Relaxed structures: P63/mmc Sm(0001) on Fm-3m BaS(100)

9 cells of Sm(0001) on 5 of BaS(100), with [1-100] along [001]; the film is strained by +1.6% and −2.3% in the plane and +0.3% along its normal. The learned potential PET-MAD placed the film on the substrate, for up to three pairs of terminations. DFT then relaxed up to 6 Å on each side of the interface, with the rest of the substrate held and the rest of the film rigid, and the same atoms of each slab alone.

The interface (Ba30S30Sm36), relaxed in r2SCAN+rVV10:
96
Lattice="4.517 4.517 0 -13.551 9.034 0 0 0 40.96" pbc="T T F"
S 0.002 0.002 6.668
Ba -2.255 2.259 6.662
S -4.515 4.519 6.668
S 0.002 4.519 6.668
Ba -6.772 6.776 6.662
Ba -2.255 6.776 6.662
S -9.032 9.036 6.668
S -4.515 9.036 6.668
Ba -11.289 11.293 6.662
Ba -6.772 11.293 6.662
Ba 0.004 0.004 9.802
S -2.257 2.264 9.794
S 2.26 2.264 9.794
Ba -4.513 4.521 9.802
Ba 0.004 4.521 9.802
S -6.774 6.781 9.794
S -2.257 6.781 9.794
Ba -9.03 9.038 9.802
Ba -4.513 9.038 9.802
S -6.774 11.298 9.794
S 0 0 13.011
Ba -2.259 2.259 13.011
Ba 2.259 2.259 13.011
S -4.517 4.517 13.011
S 0 4.517 13.011
Ba -6.776 6.776 13.011
Ba -2.259 6.776 13.011
S -9.034 9.034 13.011
S -4.517 9.034 13.011
Ba -6.776 11.293 13.011
Ba 0 0 16.204
S -2.259 2.259 16.204
S 2.259 2.259 16.204
Ba -4.517 4.517 16.204
Ba 0 4.517 16.204
S -6.776 6.776 16.204
S -2.259 6.776 16.204
Ba -9.034 9.034 16.204
Ba -4.517 9.034 16.204
S -6.776 11.293 16.204
S -4.535 4.54 19.348
S -9.007 9.013 19.347
Ba -2.261 2.243 19.389
Ba 2.247 2.253 19.39
S 0 4.498 19.405
S 4.502 4.514 19.405
Ba -6.78 6.768 19.394
Ba -2.241 6.768 19.393
Ba -6.78 11.307 19.393
S -4.521 9.026 19.474
Ba -4.511 4.558 22.398
Ba -8.984 9.035 22.397
S -2.379 2.329 22.568
Ba 0.063 4.403 22.586
Ba 4.411 4.574 22.588
S -2.209 6.772 22.593
S -11.213 11.167 22.568
S -6.77 11.336 22.592
Ba -4.528 9.013 22.692
S -6.795 6.75 23.067
Sm -2.856 2.662 25.375
Sm -2.067 6.561 25.394
Sm -10.873 10.682 25.374
Sm -6.973 11.471 25.392
Sm -5.762 5.473 25.699
Sm -8.059 7.764 25.691
Sm 0.268 3.896 26.298
Sm 3.916 4.769 26.302
Sm -4.663 8.875 26.373
Sm -3.514 4.967 28.446
Sm -8.559 10.011 28.441
Sm -0.056 6.028 28.729
Sm -12.017 8.95 28.732
Sm -1.17 2.411 28.85
Sm 2.433 3.321 28.847
Sm -9.63 6.516 28.795
Sm -6.169 7.357 28.756
Sm -2.496 8.416 28.789
Sm -3.123 2.871 31.682
Sm 0.39 3.875 31.682
Sm 3.903 4.878 31.682
Sm -5.632 5.38 31.682
Sm -2.119 6.384 31.682
Sm -8.142 7.89 31.682
Sm -4.629 8.894 31.682
Sm -10.651 10.399 31.682
Sm -7.138 11.403 31.682
Sm 0.856 1.828 34.47
Sm -1.654 4.337 34.47
Sm 1.859 5.341 34.47
Sm -7.677 5.843 34.47
Sm -4.163 6.847 34.47
Sm -0.65 7.85 34.47
Sm -10.186 8.352 34.47
Sm -6.673 9.356 34.47
Sm -9.182 11.866 34.47

The strained slab of P63/mmc Sm(0001) alone (Sm36), relaxed in r2SCAN+rVV10:
36
Lattice="4.517 4.517 0 -13.551 9.034 0 0 0 21.6" pbc="T T F"
Sm -2.101 6.381 6.449
Sm -3.106 2.868 6.452
Sm 0.407 3.872 6.454
Sm 3.921 4.876 6.452
Sm -5.614 5.378 6.452
Sm -8.124 7.887 6.452
Sm -4.612 8.891 6.45
Sm -10.634 10.396 6.45
Sm -7.121 11.401 6.453
Sm -1.046 2.424 9.253
Sm 2.467 3.428 9.252
Sm -3.555 4.934 9.252
Sm -0.043 5.938 9.252
Sm -9.577 6.439 9.252
Sm -6.064 7.443 9.252
Sm -2.551 8.447 9.251
Sm -12.087 8.949 9.253
Sm -8.574 9.953 9.252
Sm -3.099 2.881 12.251
Sm 0.414 3.885 12.251
Sm 3.928 4.888 12.251
Sm -5.608 5.39 12.251
Sm -2.095 6.394 12.251
Sm -8.118 7.9 12.251
Sm -4.604 8.903 12.251
Sm -10.627 10.409 12.251
Sm -7.114 11.413 12.251
Sm 0.88 1.838 15.039
Sm -1.63 4.347 15.039
Sm 1.884 5.351 15.039
Sm -7.652 5.853 15.039
Sm -4.139 6.857 15.039
Sm -0.626 7.86 15.039
Sm -10.162 8.362 15.039
Sm -6.649 9.366 15.039
Sm -9.158 11.875 15.039
